Relaxed surfaces of WOS2 (C2221)

Miller indices refer to the conventional cell with roughly a = 10.5 Å, b = 5.9 Å, c = 5.9 Å. A slab's termination, or an adsorbate's site, needn't be the most stable one. Unless it was free, the lattice is the bulk crystal's, which may come from another functional.

A (401) slab (10 O, 20 S and 10 W atoms), relaxed in r2SCAN+rVV10 with the first 16 atoms held:
40
Lattice="5.8582 0 0 -2.9291 12.7862 0 0 0 27.4033" pbc="T T F"
W 0 4.872 11.318
S 2.13 3.898 11.485
S 3.728 5.383 12.164
O 0 10.859 12.207
O 2.929 1.008 12.778
S 0.799 6.484 12.821
S -0.799 7.968 13.5
W 2.929 6.994 13.667
W 0 10.159 13.736
S 2.13 9.185 13.904
O 2.929 3.36 14.625
S -2.13 10.669 14.583
O 2.929 6.295 15.197
S 0.799 11.771 15.239
S 2.13 0.469 15.918
W 2.929 12.281 16.085
S -0.791 9.253 7.183
S 1.772 11.357 7.213
O 1.079 0.446 7.743
W 0.147 10.456 8.678
W 2.99 12.452 8.844
S 3.628 0.161 9.524
O 1.01 9.416 9.701
O 0.026 5.594 9.802
S -1.868 10.784 9.945
S 0.655 1.092 10.754
S 5.014 2.708 10.974
W 2.874 1.703 11.25
W 2.874 2.664 16.153
S 5.014 1.66 16.429
S 0.655 3.275 16.65
S 1.061 6.37 17.458
O 2.955 11.56 17.601
O 3.939 7.738 17.703
S 3.628 4.207 17.879
W 0.061 4.702 18.559
W 3.076 6.698 18.726
O 1.079 3.921 19.66
S -1.157 5.797 20.19
S 2.139 7.901 20.22

A (100) slab (6 O, 12 S and 6 W atoms), relaxed in r2SCAN+rVV10:
24
Lattice="5.8582 0 0 0 5.8137 0 0 0 29.9949" pbc="T T F"
O 0 2.907 7.369
W 0 2.907 9.048
S 2.129 2.098 9.632
S 3.73 3.716 9.632
S 5.054 0.81 9.72
S 0.804 5.004 9.72
W 2.929 0 10.307
O 2.929 0 11.99
O 2.929 2.907 12.688
W 2.929 2.907 14.371
S 5.06 2.093 14.932
S 0.798 3.721 14.932
S 2.131 0.814 15.063
S 3.727 5 15.063
W 0 0 15.624
O 0 0 17.307
O 0 2.907 18.005
W 0 2.907 19.688
S 2.125 2.097 20.275
S 3.733 3.717 20.275
S 5.058 0.809 20.362
S 0.8 5.005 20.362
W 2.929 0 20.947
O 2.929 0 22.626

A (001) slab (6 O, 12 S and 6 W atoms), relaxed in r2SCAN+rVV10 with the first 11 atoms held:
24
Lattice="5.8582 0 0 -2.9291 5.3187 0 0 0 31.3652" pbc="T T F"
S 2.13 2.729 12.368
W 0 3.286 13.184
O 0 4.968 13.184
S 3.728 2.729 14
S 0.799 2.59 15.275
O 2.929 0.351 16.091
W 2.929 2.033 16.091
S -0.799 2.59 16.907
S 2.13 2.729 18.182
W 0 3.286 18.997
O 0 4.968 18.997
O 0.197 4.519 7.571
S 3.235 3.859 8.77
S 0.828 1.992 9.141
W -0.38 4.037 9.088
O 2.922 0.249 10.108
W 2.873 2.137 10.315
S -0.85 2.437 11.194
S 3.74 2.68 19.807
S 0.718 2.502 21.127
W 3.019 2.804 22.176
S -0.596 3.487 22.487
O 2.906 1.341 23.027
S 2.401 4.431 23.421

A (001) slab (6 O, 12 S and 6 W atoms), relaxed in r2SCAN+rVV10 with the first 11 atoms held:
24
Lattice="5.8582 0 0 -2.9291 5.3187 0 0 0 31.3652" pbc="T T F"
S 2.13 2.729 12.368
W 0 3.286 13.184
O 0 4.968 13.184
S 3.728 2.729 14
S 0.799 2.59 15.275
O 2.929 0.351 16.091
W 2.929 2.033 16.091
S -0.799 2.59 16.907
S 2.13 2.729 18.182
W 0 3.286 18.997
O 0 4.968 18.997
O 0.077 4.71 7.342
S 3.651 3.453 8.59
S 1.098 2.077 8.85
W 0.038 4.063 8.905
O 3.266 0.222 10.075
W 2.969 2.034 10.34
S -0.83 2.731 11.079
S 3.745 2.669 19.808
S 0.721 2.51 21.131
W 3.026 2.817 22.174
S -0.59 3.501 22.487
O 2.912 1.36 23.037
S 2.413 4.453 23.41

A (100) slab (8 O, 16 S and 8 W atoms), relaxed in r2SCAN+rVV10 with the first 14 atoms held:
32
Lattice="5.8582 0 0 0 5.8137 0 0 0 35.3136" pbc="T T F"
W 2.929 2.907 14.371
S 5.059 2.091 14.928
S 0.799 3.723 14.928
S 2.13 0.816 15.067
S 3.728 4.998 15.067
W 0 0 15.624
O 0 0 17.306
O 0 2.907 18.007
W 0 2.907 19.69
S 2.13 2.091 20.247
S 3.728 3.723 20.247
S 5.059 0.816 20.386
S 0.799 4.998 20.386
W 2.929 0 20.943
O 0 2.907 7.369
W 0 2.907 9.048
S 2.129 2.098 9.632
S 3.73 3.716 9.632
S 5.054 0.81 9.72
S 0.804 5.004 9.72
W 2.929 0 10.307
O 2.929 0 11.99
O 2.929 2.907 12.688
O 2.929 0 22.626
O 2.929 2.907 23.324
W 2.929 2.907 25.007
S 5.054 2.097 25.594
S 0.804 3.717 25.594
S 2.129 0.809 25.681
S 3.73 5.005 25.681
W 0 0 26.266
O 0 0 27.945
